Relaxed structures from a DFT study of these cases:
- a Ge dangling bond (backed by two Ge and one O) with added F near the interface of HfO2 on Ge(001)
- a Ge dangling bond (backed by two Ge and one O) near the interface of HfO2 on Ge(001)

They can include metastable forms and reference structures, such as a clean host or a free molecule. Learned potentials proposed many of the starting structures, and made any amorphous part.

A periodic cell (FGe88H4Hf37O86, charge -1), relaxed in r2SCAN:
216
Lattice="11.3521 0 0 0 11.3521 0 -0.0988 -0.4446 27.7928" pbc="T T T"
Ge 11.074 8.842 0.41
Ge 0.406 2.489 0.471
Ge 8.186 5.533 0.515
Ge 5.888 7.958 0.482
Ge 8.755 0.032 0.645
Ge 2.7 0.072 0.579
Ge 5.156 3.26 0.654
Ge 3.348 5.031 0.664
Ge 9.842 7.058 1.66
Ge 7.099 9.815 1.675
Ge 4.239 1.393 1.914
Ge 4.225 6.926 1.946
Ge 1.325 9.915 1.929
Ge 10.102 1.45 2.035
Ge 1.504 4.113 1.955
Ge 6.977 4.111 2.043
Ge 11.311 5.63 3.153
Ge 8.497 8.444 3.235
Ge 5.688 11.226 3.157
Ge 2.804 8.454 3.265
Ge 8.505 2.74 3.379
Ge 5.668 5.62 3.447
Ge 2.82 2.688 3.454
Ge 0.023 11.286 3.46
Ge 1.382 6.998 4.647
Ge 7.055 1.227 4.737
Ge 9.928 4.241 4.699
Ge 9.907 9.822 4.744
Ge 4.28 9.885 4.71
Ge 4.239 4.17 4.804
Ge 7.109 7.059 4.767
Ge 1.412 1.33 4.89
F 5.665 -0.087 6.004
Ge 5.694 2.748 6.145
Ge 2.781 5.599 6.129
Ge -0.015 8.387 6.119
Ge 11.325 2.814 6.184
Ge 8.532 5.641 6.165
Ge 5.658 8.433 6.162
Ge 2.841 11.24 6.21
Ge 8.522 11.245 6.162
Ge 4.296 1.328 7.591
Ge 9.913 1.341 7.572
Ge 1.418 4.205 7.606
Ge 7.096 4.186 7.55
Ge 4.212 7.001 7.55
Ge 9.941 7.027 7.615
Ge 1.385 9.806 7.56
Ge 7.09 9.857 7.587
Ge -0.02 -0.109 8.97
Ge 5.696 -0.091 9.026
Ge 2.861 2.766 8.988
Ge 8.504 2.777 8.99
Ge -0.002 5.603 9.02
Ge 5.637 5.58 8.961
Ge 2.796 8.402 8.994
Ge 8.528 8.47 9.021
Ge 1.408 1.323 10.337
Ge 7.076 7.006 10.341
Ge 7.11 1.348 10.423
Ge 9.961 4.159 10.426
Ge 4.231 9.827 10.376
Ge 4.236 4.2 10.454
Ge 1.368 7.029 10.474
Ge 9.954 9.868 10.496
Ge 2.8 -0.091 11.748
Ge 0.027 2.673 11.819
Ge 5.685 2.752 11.832
Ge 8.527 5.648 11.754
Ge 5.627 8.373 11.758
Ge 8.579 0.018 11.884
Ge 2.741 5.569 11.879
Ge 0.005 8.455 11.98
Ge 7.05 9.9 13.071
Ge 4.16 1.351 13.168
Ge 7.286 4.075 13.154
Ge 4.191 6.97 13.236
Ge 1.323 4.134 13.304
Ge 1.484 9.923 13.341
Ge 10.043 1.337 13.423
Ge 9.895 6.984 13.351
Ge 5.888 5.625 14.302
Ge 5.506 -0.189 14.439
Ge 10.818 5.084 14.548
Ge 8.185 8.347 14.539
Ge 9.128 3.276 14.626
Ge 3.184 8.728 14.626
Ge 2.623 2.536 14.675
O 6.758 7.206 14.708
Ge 0.264 0.077 14.902
O 4.389 9.985 15.246
O 1.48 1.336 15.531
H 6.313 0.475 15.573
O 5.829 5.184 16.022
H 11.266 5.34 15.974
O 3.536 2.842 16.118
O 2.577 8.45 16.228
O 8.734 2.988 16.343
O 7.984 8.792 16.253
O 10.875 10.79 16.336
O 2.984 5.625 16.35
O 8.447 5.909 16.671
Hf 6.56 7.096 16.856
O -0.008 7.905 17.016
O 4.935 8.038 17.207
O 4.302 0.523 17.328
Hf 1.815 6.895 17.424
O 8.06 0.482 17.477
O 5.77 3.006 17.495
Hf 7.482 4.159 17.469
Hf 3.971 4.395 17.536
O 2.06 10.638 17.531
Hf 3.995 9.788 17.556
Hf 2.404 1.303 17.704
Hf 6.183 1.08 17.945
O 0.24 5.641 17.924
Hf 0.228 9.706 18.034
O 2.182 3.325 18.098
Hf 8.151 9.807 18.146
Hf 9.806 6.71 18.192
O 6.087 10.258 18.182
O 5.816 5.6 18.366
Hf 9.712 1.546 18.488
O 7.59 7.688 18.523
O 0.478 1.202 18.564
O 9.838 8.613 18.835
O 9.838 10.892 18.836
O 2.791 5.67 18.884
O 1.857 8.323 18.889
O 8.018 2.693 18.98
O 10.439 3.468 18.963
O 8.302 5.235 18.969
Hf 0.885 4.26 19.285
O 3.937 9.881 19.572
O 2.865 1.118 19.741
O 5.736 0.954 19.847
O 4.233 3.749 19.853
Hf 6.763 6.421 19.932
O 0.568 10.21 20.054
O 7.734 10.171 20.122
O 10.213 6.134 20.172
Hf 9.047 4.007 20.467
O 5.946 8.149 20.501
O 10.066 1.37 20.596
Hf 5.731 10.227 20.573
Hf 0.978 0.853 20.653
Hf 2.407 9.094 20.747
O 1.241 2.871 20.819
Hf 3.392 5.426 20.839
Hf 4.416 2.075 20.881
Hf 9.569 10.39 20.948
O 1.235 5.442 21
O 7.833 5.42 21.336
O 3.336 7.351 21.322
O 5.353 5.77 21.473
O 10.447 3.924 21.909
Hf 10.975 6.74 21.928
O 9.536 8.572 21.892
O 4.171 9.542 22.034
O 2.015 10.839 21.977
O 8.053 3.003 22.052
O 0.894 8.317 22.126
O 5.429 0.317 22.21
O 8.367 0.134 22.346
O 10.903 -0.137 22.352
Hf 5.157 7.754 22.398
O 3.209 1.743 22.464
O 5.337 3.131 22.481
O 3.036 4.385 22.523
Hf 1.009 3.887 22.622
Hf 9.668 1.832 22.734
O 6.746 9.215 22.707
Hf 6.762 4.486 22.771
Hf 3.65 -0.126 23.289
O 0.353 2.046 23.384
O 9.54 6.434 23.351
O 6.771 6.698 23.366
Hf 0.602 9.875 23.443
O 0.65 5.723 23.513
Hf 8.382 8.198 23.633
Hf 6.81 -0.189 23.725
Hf 3.858 3.198 23.962
O 4.596 7.48 24.318
O 2.441 9.865 24.289
O 9.553 3.4 24.416
O 10.335 9.053 24.424
O 9.294 0.97 24.601
O 5.01 10.426 24.608
O 6.728 1.625 24.728
O 1.873 3.686 24.656
O 7.387 4.543 24.724
O 4.898 4.724 24.743
O 3.116 1.391 24.907
O 7.976 9.881 24.877
O 0.296 -0.147 25.122
Hf 9.375 5.377 25.064
Hf 1.139 1.715 25.237
Hf 6.087 6.304 25.286
Hf 1.459 5.728 25.436
O 8.132 7.002 25.455
Hf 8.267 2.432 25.631
Hf 3.682 8.872 25.553
Hf 9.72 10.624 25.58
O 2.186 7.527 25.678
O 11.01 5.732 26.153
O 11.182 2.475 26.632
O 5.238 7.813 26.635
O 8.64 4.118 26.939
O 2.613 4.948 26.897
H 0.277 8.04 26.878
O 8.509 0.596 26.967
H 5.534 2.434 27.03
O 3.38 9.964 27.211
O 1.567 0.895 27.55
O 6.697 6.047 27.58
O 9.865 9.786 27.566

A periodic cell (FGe88H4Hf37O86, charge -1), relaxed in r2SCAN:
216
Lattice="11.3521 0 0 0 11.3521 0 -0.0988 -0.4446 27.7928" pbc="T T T"
Ge 11.052 8.843 0.393
Ge 0.423 2.474 0.466
Ge 8.187 5.529 0.516
Ge 5.893 7.966 0.474
Ge 8.737 0.044 0.642
Ge 2.709 0.055 0.587
Ge 3.371 4.989 0.623
Ge 5.173 3.22 0.652
Ge 9.838 7.055 1.652
Ge 7.094 9.819 1.692
Ge 4.236 1.379 1.933
Ge 1.516 4.113 1.929
Ge 4.244 6.875 1.897
Ge 1.299 9.915 1.919
Ge 10.117 1.434 2.027
Ge 6.967 4.115 2.047
Ge 11.311 5.612 3.126
Ge 2.753 8.35 3.157
Ge 8.494 8.445 3.223
Ge 5.677 11.217 3.195
Ge 8.525 2.753 3.348
Ge 2.83 2.708 3.442
Ge 5.667 5.629 3.46
Ge 0.023 11.285 3.481
Ge 4.222 9.731 4.55
Ge 1.36 6.968 4.649
Ge 7.095 1.262 4.679
Ge 9.931 4.25 4.701
Ge 9.876 9.822 4.744
Ge 4.247 4.165 4.806
Ge 7.115 7.085 4.773
Ge 1.422 1.372 4.885
Ge 2.641 10.938 5.97
Ge 5.709 2.717 6.104
Ge 2.78 5.592 6.135
Ge 11.269 8.339 6.107
Ge 11.307 2.814 6.199
Ge 8.529 5.65 6.166
Ge 5.63 8.468 6.15
Ge 8.474 11.247 6.16
F 3.898 0.146 7.119
Ge 7.096 4.181 7.514
Ge 9.873 1.347 7.58
Ge 1.383 4.227 7.613
Ge 4.201 7.016 7.551
Ge 9.91 7.017 7.62
Ge 1.287 9.713 7.563
Ge 7.057 9.871 7.602
Ge 4.994 2.068 8.31
Ge 5.624 5.558 8.94
Ge 11.308 -0.11 8.956
Ge 2.796 2.795 8.998
Ge 8.483 2.791 9.01
Ge -0.017 5.624 9.032
Ge 2.789 8.412 8.996
Ge 8.497 8.465 9.005
Ge 5.788 -0.079 9.124
Ge 1.386 1.319 10.339
Ge 7.043 7 10.332
Ge 9.956 4.168 10.434
Ge 4.232 9.848 10.372
Ge 7.209 1.327 10.523
Ge 4.188 4.227 10.468
Ge 1.369 7.039 10.493
Ge 9.938 9.868 10.497
Ge 2.794 -0.081 11.749
Ge 0.019 2.678 11.829
Ge 5.683 2.76 11.799
Ge 8.506 5.653 11.756
Ge 5.607 8.376 11.761
Ge 2.729 5.603 11.921
Ge 8.649 0.009 11.969
Ge -0.008 8.456 11.971
Ge 7.045 9.9 13.077
Ge 4.16 1.373 13.156
Ge 7.263 4.074 13.159
Ge 1.309 4.149 13.318
Ge 4.18 6.993 13.267
Ge 9.879 6.989 13.345
Ge 1.474 9.928 13.336
Ge 10.08 1.354 13.475
Ge 5.87 5.624 14.313
Ge 5.497 -0.174 14.433
Ge 8.173 8.347 14.543
Ge 9.113 3.281 14.644
Ge 10.795 5.091 14.55
Ge 3.174 8.745 14.64
Ge 2.632 2.553 14.677
O 6.757 7.198 14.723
Ge 0.289 0.089 14.919
O 4.368 10.016 15.253
H 6.303 0.493 15.567
O 1.52 1.332 15.55
O 5.822 5.187 16.038
H 11.243 5.368 15.971
O 3.558 2.871 16.109
O 2.565 8.471 16.244
O 7.987 8.793 16.262
O 10.89 10.8 16.347
O 8.739 2.991 16.37
O 2.979 5.644 16.355
O 8.442 5.914 16.684
Hf 6.556 7.1 16.864
O -0.023 7.913 17.029
O 4.934 8.052 17.203
O 4.3 0.536 17.337
Hf 1.805 6.904 17.43
O 8.055 0.488 17.476
O 5.772 3.015 17.509
Hf 7.482 4.166 17.479
Hf 3.972 4.409 17.532
Hf 3.994 9.8 17.558
O 2.059 10.645 17.558
Hf 2.402 1.31 17.707
Hf 6.183 1.089 17.949
O 0.232 5.65 17.934
Hf 0.224 9.713 18.041
O 2.18 3.332 18.089
Hf 8.148 9.814 18.146
Hf 9.799 6.723 18.204
O 6.085 10.265 18.191
O 5.809 5.613 18.38
Hf 9.708 1.557 18.483
O 7.591 7.693 18.532
O 0.476 1.215 18.572
O 9.835 10.903 18.827
O 2.784 5.677 18.886
O 1.841 8.325 18.904
O 9.835 8.625 18.863
O 8.015 2.694 18.995
O 10.435 3.476 18.971
O 8.297 5.238 18.981
Hf 0.885 4.263 19.281
O 3.936 9.882 19.577
O 2.861 1.12 19.75
O 5.735 0.959 19.852
O 4.226 3.755 19.851
Hf 6.763 6.425 19.941
O 0.553 10.218 20.067
O 7.736 10.176 20.125
O 10.202 6.144 20.182
Hf 9.041 4.006 20.476
O 5.945 8.153 20.507
O 10.068 1.371 20.6
Hf 5.733 10.231 20.574
Hf 0.974 0.862 20.658
O 1.244 2.879 20.818
Hf 3.389 5.432 20.838
Hf 2.403 9.099 20.752
Hf 4.409 2.079 20.873
Hf 9.579 10.384 20.936
O 1.23 5.447 21.002
O 7.824 5.414 21.348
O 3.333 7.357 21.326
O 5.348 5.776 21.481
O 10.444 3.922 21.912
Hf 10.974 6.748 21.929
O 9.536 8.571 21.897
O 4.167 9.544 22.04
O 2.01 10.843 21.985
O 8.052 3.001 22.069
O 0.894 8.322 22.133
O 5.429 0.316 22.213
O 8.365 0.133 22.344
O 10.893 -0.142 22.36
Hf 5.155 7.757 22.402
O 3.211 1.745 22.467
O 5.335 3.128 22.469
O 3.034 4.389 22.52
Hf 1.007 3.892 22.618
Hf 9.668 1.827 22.728
O 6.745 9.217 22.712
Hf 6.752 4.482 22.782
Hf 3.65 -0.125 23.29
O 0.359 2.039 23.369
O 9.542 6.438 23.353
O 6.775 6.703 23.373
Hf 0.599 9.879 23.449
O 0.648 5.727 23.518
Hf 8.384 8.204 23.634
Hf 6.814 -0.181 23.72
Hf 3.859 3.196 23.951
O 4.593 7.477 24.323
O 2.438 9.871 24.301
O 9.575 3.404 24.425
O 10.331 9.057 24.432
O 9.278 0.976 24.598
O 1.871 3.684 24.644
O 5.008 10.425 24.612
O 6.716 1.635 24.722
O 7.408 4.535 24.734
O 4.931 4.723 24.702
O 3.119 1.394 24.909
O 7.971 9.884 24.88
O 0.288 -0.141 25.126
Hf 9.392 5.379 25.061
Hf 1.142 1.719 25.223
Hf 6.1 6.307 25.284
Hf 1.466 5.73 25.43
O 8.139 7 25.46
Hf 8.257 2.452 25.618
Hf 3.689 8.876 25.55
Hf 9.711 10.633 25.579
O 2.191 7.527 25.69
O 11.023 5.73 26.164
O 11.205 2.474 26.632
O 5.262 7.825 26.625
O 8.65 4.112 26.949
O 2.658 4.924 26.853
H 0.265 8.053 26.863
O 8.502 0.609 26.966
H 5.565 2.375 27.038
O 3.403 9.944 27.234
O 1.585 0.88 27.557
O 6.701 6.046 27.584
O 9.837 9.784 27.565

A periodic cell (FGe88H4Hf37O86, charge +1), relaxed in HSE06:
216
Lattice="11.3521 0 0 0 11.3521 0 -0.0988 -0.4446 27.7928" pbc="T T T"
Ge 11.095 8.812 0.375
Ge 0.437 2.455 0.484
Ge 8.205 5.516 0.507
Ge 5.9 7.95 0.483
Ge 2.738 0.037 0.583
Ge 8.776 -0.008 0.643
Ge 5.135 3.21 0.619
Ge 3.343 5.005 0.652
Ge 9.878 7.022 1.625
Ge 7.116 9.794 1.691
Ge 4.24 1.373 1.941
Ge 4.257 6.882 1.942
Ge 1.362 9.878 1.899
Ge 10.133 1.399 2.034
Ge 6.979 4.046 1.978
Ge 1.52 4.083 1.964
Ge 11.328 5.607 3.132
Ge 2.811 8.404 3.242
Ge 8.533 8.401 3.19
Ge 5.707 11.212 3.182
Ge 8.53 2.73 3.335
Ge 5.679 5.519 3.4
Ge 0.097 11.257 3.431
Ge 2.827 2.668 3.462
Ge 1.399 6.963 4.644
Ge 7.102 1.239 4.684
Ge 9.948 4.214 4.683
Ge 7.148 6.955 4.655
Ge 4.277 9.839 4.663
Ge 9.98 9.778 4.654
Ge 4.26 4.116 4.81
Ge 1.454 1.294 4.896
Ge 5.667 8.31 6.013
Ge 8.617 11.241 6.037
Ge 2.807 5.581 6.119
Ge 8.54 5.604 6.142
Ge 0.009 8.37 6.103
Ge 5.713 2.684 6.16
Ge -0.022 2.779 6.164
Ge 2.898 11.21 6.226
Ge 7.429 9.496 7.213
Ge 7.096 4.168 7.539
Ge 4.22 7.007 7.54
Ge 9.904 1.329 7.566
Ge 4.165 1.452 7.628
Ge 1.363 4.245 7.574
Ge 9.955 7 7.588
Ge 1.396 9.795 7.551
F 6.159 10.633 8.024
Ge -0.014 -0.107 8.947
Ge 5.627 5.569 8.935
Ge 8.506 2.788 8.98
Ge 2.75 2.86 9.014
Ge -0.015 5.611 9.032
Ge 2.784 8.4 8.989
Ge 8.579 8.417 9.052
Ge 5.316 0.265 9.407
Ge 7.03 7.013 10.322
Ge 1.368 1.334 10.35
Ge 9.948 4.17 10.433
Ge 7.139 1.436 10.5
Ge 4.211 4.235 10.454
Ge 1.356 7.04 10.485
Ge 4.112 9.804 10.489
Ge 9.958 9.905 10.489
Ge 8.512 5.685 11.731
Ge 2.711 -0.067 11.824
Ge 0.002 2.69 11.833
Ge 5.622 8.387 11.78
Ge 8.572 0.023 11.908
Ge 5.646 2.813 11.865
Ge 2.722 5.587 11.899
Ge -0.016 8.472 11.982
Ge 7.261 4.138 13.128
Ge 7.035 9.918 13.083
Ge 4.128 1.385 13.181
Ge 1.3 4.148 13.317
Ge 4.175 6.989 13.253
Ge 9.868 7.007 13.345
Ge 10.027 1.359 13.439
Ge 1.418 9.929 13.399
Ge 5.884 5.664 14.315
Ge 5.483 -0.16 14.435
Ge 10.779 5.102 14.541
Ge 9.074 3.31 14.584
Ge 8.175 8.367 14.552
Ge 3.166 8.747 14.64
Ge 2.59 2.557 14.699
O 6.751 7.238 14.695
Ge 0.234 0.103 14.954
O 4.354 10.024 15.208
O 1.454 1.358 15.528
H 6.313 0.492 15.553
O 5.842 5.202 16.01
H 11.231 5.352 15.969
O 3.541 2.87 16.095
O 2.586 8.453 16.233
O 7.993 8.817 16.247
O 8.619 3.026 16.257
O 2.991 5.635 16.354
O 10.855 10.809 16.374
O 8.451 5.939 16.663
Hf 6.568 7.116 16.86
O 0.015 7.9 17.003
O 4.96 8.094 17.151
O 4.31 0.55 17.342
Hf 1.813 6.896 17.425
O 8.079 0.494 17.517
O 5.753 3.027 17.512
Hf 7.457 4.179 17.472
Hf 3.956 4.394 17.545
O 2.065 10.644 17.517
Hf 4.013 9.819 17.554
Hf 2.401 1.292 17.759
O 0.239 5.626 17.897
Hf 6.198 1.105 17.977
O 2.181 3.32 18.09
Hf 0.239 9.695 18.059
Hf 9.816 6.701 18.168
Hf 8.159 9.817 18.171
O 6.088 10.293 18.193
O 5.821 5.63 18.352
O 7.571 7.717 18.523
O 0.474 1.199 18.597
Hf 9.719 1.532 18.554
O 9.837 8.608 18.776
O 2.775 5.66 18.889
O 1.841 8.313 18.895
O 9.836 10.882 18.916
O 8.015 2.716 18.963
O 10.436 3.468 18.963
O 8.299 5.26 18.959
Hf 0.886 4.262 19.28
O 3.933 9.872 19.563
O 2.863 1.114 19.769
O 5.727 0.972 19.867
O 4.225 3.758 19.865
Hf 6.762 6.444 19.929
O 0.634 10.223 20.047
O 7.712 10.178 20.139
O 10.225 6.132 20.161
Hf 9.054 4.042 20.458
O 5.948 8.164 20.521
O 10.053 1.392 20.632
Hf 5.711 10.242 20.57
Hf 0.972 0.85 20.691
Hf 2.406 9.099 20.746
O 1.24 2.877 20.814
Hf 3.388 5.434 20.844
Hf 4.412 2.093 20.904
O 1.235 5.44 21.002
Hf 9.515 10.422 21.012
O 7.833 5.445 21.325
O 3.337 7.355 21.335
O 5.355 5.782 21.462
O 10.444 3.945 21.912
Hf 10.972 6.744 21.924
O 9.524 8.588 21.907
O 8.056 3.034 22.041
O 4.17 9.552 22.029
O 2.011 10.837 22.006
O 0.885 8.321 22.118
O 5.42 0.318 22.228
O 10.909 -0.136 22.355
O 8.356 0.164 22.378
Hf 5.153 7.761 22.398
O 3.208 1.748 22.48
O 5.335 3.145 22.501
O 3.038 4.395 22.528
Hf 1.011 3.905 22.607
Hf 9.657 1.87 22.745
O 6.747 9.215 22.74
Hf 6.765 4.503 22.753
Hf 3.643 -0.126 23.297
O 0.351 2.06 23.362
O 9.536 6.447 23.35
O 6.759 6.695 23.368
Hf 0.607 9.87 23.443
O 0.645 5.736 23.513
Hf 8.381 8.202 23.647
Hf 6.786 -0.204 23.747
Hf 3.849 3.211 23.97
O 4.603 7.486 24.331
O 2.443 9.853 24.302
O 9.544 3.402 24.418
O 10.337 9.061 24.431
O 9.322 0.986 24.624
O 1.86 3.698 24.65
O 4.997 10.428 24.621
O 7.382 4.55 24.712
O 6.74 1.605 24.763
O 4.879 4.722 24.79
O 3.097 1.405 24.915
O 7.986 9.892 24.889
Hf 9.366 5.383 25.049
O 0.307 -0.145 25.122
Hf 1.125 1.728 25.205
Hf 6.083 6.296 25.277
Hf 1.445 5.731 25.433
O 8.123 6.998 25.457
Hf 8.273 2.424 25.634
Hf 3.684 8.861 25.553
Hf 9.731 10.628 25.576
O 2.189 7.518 25.708
O 10.994 5.742 26.146
O 11.216 2.452 26.663
O 5.245 7.791 26.652
O 8.64 4.112 26.934
O 2.569 4.933 26.919
H 0.322 8.029 26.851
O 8.524 0.569 26.994
H 5.465 2.332 26.998
O 3.446 9.948 27.237
O 1.582 0.85 27.61
O 6.729 6.055 27.626
O 9.876 9.749 27.576

A periodic cell (FGe88H4Hf37O86, charge +1), relaxed in HSE06:
216
Lattice="11.3521 0 0 0 11.3521 0 -0.0988 -0.4446 27.7928" pbc="T T T"
Ge 0.32 2.363 0.475
Ge 8.126 5.475 0.533
Ge 5.838 7.91 0.485
Ge 11.09 8.682 0.453
Ge 5.096 3.164 0.621
Ge 3.265 4.902 0.581
Ge 2.625 11.326 0.635
Ge 8.803 11.177 0.684
Ge 9.807 6.954 1.684
Ge 7.061 9.73 1.71
Ge 4.188 1.32 1.915
Ge 1.439 4.024 1.92
Ge 4.173 6.787 1.867
Ge 6.903 4.037 2.031
Ge 1.275 9.822 1.982
Ge 10.055 1.331 2.068
Ge 11.27 5.531 3.145
Ge 2.735 8.267 3.179
Ge 8.464 8.362 3.235
Ge 5.652 11.183 3.178
Ge 2.792 2.641 3.422
Ge 8.467 2.691 3.351
Ge 5.618 5.561 3.438
Ge -0.013 11.208 3.508
Ge 4.224 9.676 4.536
Ge 7.06 1.206 4.699
Ge 9.891 4.182 4.709
Ge 1.327 6.904 4.651
Ge 4.191 4.115 4.792
Ge 7.06 7.027 4.765
Ge 9.837 9.755 4.751
Ge 1.37 1.346 4.867
Ge 2.527 10.846 5.86
Ge 5.731 2.749 6.104
Ge 2.778 5.573 6.126
Ge 11.234 8.274 6.098
Ge 11.298 2.79 6.215
Ge 8.493 5.606 6.155
Ge 5.631 8.452 6.162
Ge 8.479 11.223 6.156
F 3.779 0.147 7.136
Ge 4.2 6.999 7.533
Ge 1.257 9.658 7.545
Ge 9.876 1.325 7.571
Ge 1.407 4.213 7.601
Ge 7.101 4.18 7.555
Ge 9.884 6.97 7.622
Ge 7.075 9.872 7.6
Ge 4.643 1.644 7.964
Ge -0.022 -0.113 8.929
Ge 5.649 5.607 8.944
Ge 8.536 2.807 8.994
Ge 0.018 5.63 9.029
Ge 2.816 8.414 8.971
Ge 8.528 8.483 9.014
Ge 2.838 2.859 9.07
Ge 5.875 -0.06 9.192
Ge 1.42 1.302 10.316
Ge 7.074 7.041 10.337
Ge 9.985 4.196 10.419
Ge 4.256 9.852 10.35
Ge 7.259 1.413 10.538
Ge 4.275 4.278 10.494
Ge 1.402 7.068 10.479
Ge 9.976 9.892 10.492
Ge 2.852 -0.069 11.713
Ge 8.559 5.708 11.729
Ge 0.053 2.706 11.774
Ge 5.722 2.798 11.835
Ge 5.644 8.416 11.768
Ge 2.771 5.638 11.914
Ge 8.689 0.047 11.963
Ge 0.049 8.505 11.973
Ge 4.189 1.388 13.12
Ge 7.308 4.15 13.115
Ge 7.075 9.957 13.076
Ge 1.345 4.153 13.258
Ge 4.214 7.045 13.286
Ge 9.931 7.042 13.328
Ge 1.551 9.982 13.317
Ge 10.147 1.409 13.454
Ge 5.935 5.699 14.297
Ge 5.535 -0.109 14.438
Ge 10.848 5.127 14.497
Ge 8.239 8.41 14.526
Ge 2.712 2.625 14.615
Ge 9.136 3.349 14.567
O 6.82 7.273 14.692
Ge 3.225 8.818 14.674
Ge 0.454 0.21 14.886
O 4.39 10.111 15.252
H 6.332 0.578 15.554
O 1.661 1.434 15.551
O 3.856 3.267 15.705
H -0.041 5.386 15.919
O 5.901 5.282 16.012
O 8.664 3.095 16.24
O 8.092 8.882 16.234
O 3.048 5.818 16.266
O 2.581 8.554 16.251
O 11.075 10.817 16.251
O 8.505 6.011 16.655
Hf 6.638 7.182 16.845
O -0.008 7.957 17.036
O 5.045 8.201 17.133
Hf 4.053 4.509 17.348
Hf 7.505 4.241 17.442
Hf 1.861 6.957 17.416
O 8.086 0.606 17.546
O 4.348 0.686 17.462
O 5.793 3.118 17.517
Hf 4.122 9.909 17.62
O 2.149 10.68 17.6
O 2.339 3.325 17.892
O 0.299 5.667 17.861
Hf 2.415 1.28 17.999
Hf 0.324 9.764 17.966
Hf 6.243 1.24 18.108
Hf 8.149 9.924 18.115
Hf 9.872 6.76 18.163
O 6.168 10.405 18.183
O 5.849 5.729 18.33
O 7.657 7.806 18.51
Hf 9.726 1.598 18.614
O 0.484 1.309 18.672
O 9.937 10.896 18.671
O 2.853 5.648 18.802
O 10.463 3.547 18.905
O 8.309 5.324 18.936
O 1.923 8.375 18.877
O 8.014 2.783 18.959
O 9.974 8.626 19.015
Hf 0.994 4.232 19.138
O 4.065 9.921 19.63
Hf 6.796 6.528 19.916
O 5.799 0.984 20.008
O 2.833 1.088 19.951
O 4.224 3.703 19.991
O 0.612 10.294 20.017
O 10.248 6.138 20.076
O 7.905 10.233 20.156
Hf 9.131 4.168 20.425
O 5.999 8.233 20.551
O 10.02 1.504 20.654
O 1.19 2.917 20.74
Hf 2.447 9.144 20.722
Hf 9.841 9.909 20.691
Hf 3.406 5.422 20.8
Hf 5.861 10.295 20.761
Hf 0.859 0.913 20.885
O 1.306 5.404 20.871
Hf 4.423 2.069 21.052
O 7.872 5.552 21.303
O 3.338 7.382 21.268
O 5.37 5.809 21.421
O 9.4 8.331 21.848
O 10.475 4.387 21.921
Hf 10.879 6.618 21.928
O 0.77 8.308 21.949
O 8.092 3.145 21.972
O 4.125 9.585 22.067
O 1.902 10.841 22.081
O 10.702 10.965 22.239
O 5.302 0.36 22.382
Hf 5.089 7.789 22.387
O 3.115 1.783 22.546
Hf 0.986 3.943 22.508
O 8.032 0.365 22.579
O 3.023 4.455 22.561
Hf 9.4 1.711 22.695
O 5.307 3.161 22.663
Hf 6.762 4.554 22.683
O 6.666 9.303 22.737
O 0.263 1.941 23.035
O 6.689 6.757 23.34
Hf 3.525 -0.132 23.388
O 9.496 6.404 23.443
Hf 0.56 9.739 23.387
O 0.755 5.827 23.454
Hf 8.312 8.152 23.655
Hf 6.67 -0.201 23.937
Hf 3.715 3.261 24.033
O 2.402 9.66 24.23
O 4.525 7.477 24.312
O 9.464 3.349 24.433
O 10.294 8.936 24.387
O 1.627 3.63 24.556
O 7.239 4.657 24.618
O 9.588 0.908 24.677
O 4.855 10.453 24.748
O 2.825 1.361 24.923
O 7.984 9.866 24.901
O 6.931 1.514 25.048
Hf 0.842 1.672 25.008
O 4.677 4.732 24.974
O 0.353 -0.313 25.066
Hf 9.214 5.338 25.087
Hf 5.98 6.282 25.258
Hf 1.355 5.68 25.405
O 8.023 7.011 25.474
Hf 3.583 8.793 25.6
Hf 9.775 10.475 25.587
Hf 8.549 2.232 25.831
O 2.137 7.426 25.83
O 10.907 5.674 26.101
O 10.984 2.263 26.642
O 5.194 7.777 26.655
O 8.553 4.075 26.942
O 2.416 4.714 26.858
O 8.629 0.4 27.032
H 5.502 2.293 27.028
H 0.397 7.873 26.979
O 3.295 9.872 27.275
O 6.671 6.021 27.638
O 9.887 9.592 27.597
O 1.423 0.73 27.674
